Relaxed surfaces of Nb3Te2I6In (P3m1)

Miller indices refer to the conventional cell with roughly a = 7.6 Å, c = 8.4 Å. A slab's termination, or an adsorbate's site, needn't be the most stable one. Unless it was free, the lattice is the bulk crystal's, which may come from another functional.

A (0001) slab (12 I, 2 In, 6 Nb and 4 Te atoms), relaxed in r2SCAN+rVV10 with the first 9 atoms held:
24
Lattice="7.7135 0 0 -3.8568 6.6801 0 0 0 28.8998" pbc="T T F"
Te 3.857 2.227 11.319
In 0 0 12.98
I 1.916 1.106 15.919
I 5.798 1.106 15.919
I 3.857 4.468 15.919
Te 0 4.453 16.383
Nb 3.857 0.465 17.749
Nb 2.331 3.108 17.749
Nb 5.383 3.108 17.749
I 1.904 1.1 7.408
I 5.809 1.1 7.408
I 3.857 4.481 7.408
Te 0 4.453 7.895
Nb 3.857 0.466 9.223
Nb 2.332 3.107 9.223
Nb 5.381 3.107 9.223
I 0 2.246 10.792
I -1.912 5.557 10.792
I 1.912 5.557 10.792
I 0 2.238 19.309
I -1.919 5.561 19.309
I 1.919 5.561 19.309
Te 3.857 2.227 19.844
In 0 0 21.505

A (10-13) slab (24 I, 4 In, 12 Nb and 8 Te atoms), relaxed in r2SCAN+rVV10 with the first 27 atoms held:
48
Lattice="7.7135 0 0 3.8568 21.78 0 0 0 29.5217" pbc="T T F"
Te 3.857 20.191 11.883
Nb 6.188 14.033 12.222
Nb 9.24 14.033 12.222
I 3.857 8.422 12.622
I 5.771 16.894 12.685
I 9.656 16.894 12.685
Te 7.714 8.59 13.054
Nb 7.714 11.601 13.257
I 1.916 5.328 13.939
I 5.798 5.328 13.939
I 3.857 13.843 13.984
In 7.714 18.793 14.284
Te 7.714 14.045 14.499
Nb 2.331 7.886 14.838
Nb 5.383 7.886 14.838
I 7.714 2.275 15.238
I 1.915 10.747 15.301
I 5.799 10.747 15.301
Te 3.857 2.443 15.67
Nb 3.857 5.454 15.873
I 7.714 7.696 16.6
I 5.798 20.961 16.555
I 9.629 20.961 16.555
In 3.857 12.646 16.9
Te 3.857 7.898 17.115
Nb 1.526 1.74 17.454
Nb 6.188 1.74 17.454
I 3.857 21.365 7.875
Te 7.714 20.913 8.163
I 5.776 17.56 8.623
I 9.651 17.56 8.623
Nb 5.445 20.002 9.657
Nb 9.982 20.002 9.657
I 7.714 14.576 10.007
Te 3.857 14.725 10.454
Nb 3.857 17.724 10.626
I 5.764 11.472 11.336
I 9.663 11.472 11.336
I 7.714 20.303 11.526
I 1.945 4.6 17.939
I 5.769 4.6 17.939
Nb 3.857 21.19 18.518
I 3.857 1.478 19.215
In 7.714 6.519 19.505
Te 7.714 1.792 19.732
I 5.712 19.929 20.292
I 9.715 19.929 20.292
In 7.714 21.627 21.923

A (10-12) slab (18 I, 3 In, 9 Nb and 6 Te atoms), relaxed in r2SCAN+rVV10 with the first 19 atoms held:
36
Lattice="7.7135 0 0 0 15.8508 0 0 0 29.0855" pbc="T T F"
Te 0 15.544 11.908
I 1.916 6.855 12.794
I 5.798 6.855 12.794
I 1.915 12.425 13.243
I 5.799 12.425 13.243
Nb 2.331 9.527 13.259
Nb 5.383 9.527 13.259
In 3.857 14.561 14.506
I 0 4.058 14.579
Nb 3.857 7.299 14.681
Te 3.857 4.295 14.978
I 0 9.63 15.028
Te 3.857 9.914 15.503
I 1.941 1.224 16.388
I 5.772 1.224 16.388
I 1.942 6.794 16.838
I 5.771 6.794 16.838
Nb 1.526 3.896 16.853
Nb 6.188 3.896 16.853
I 0 0.197 7.766
Te 3.857 15.642 8.119
I 1.918 12.412 9.123
I 5.796 12.412 9.123
Nb 1.589 14.99 9.743
Nb 6.125 14.99 9.743
I 3.857 9.702 10.985
Nb 0 12.904 11.073
Te 0 9.916 11.401
I 3.857 15.596 11.537
In 0 8.948 18.091
Nb 0 1.776 18.289
I 3.857 3.935 18.633
Te 0 4.327 19.089
I 1.856 0.828 20.245
I 5.857 0.828 20.245
In 3.857 2.775 21.576
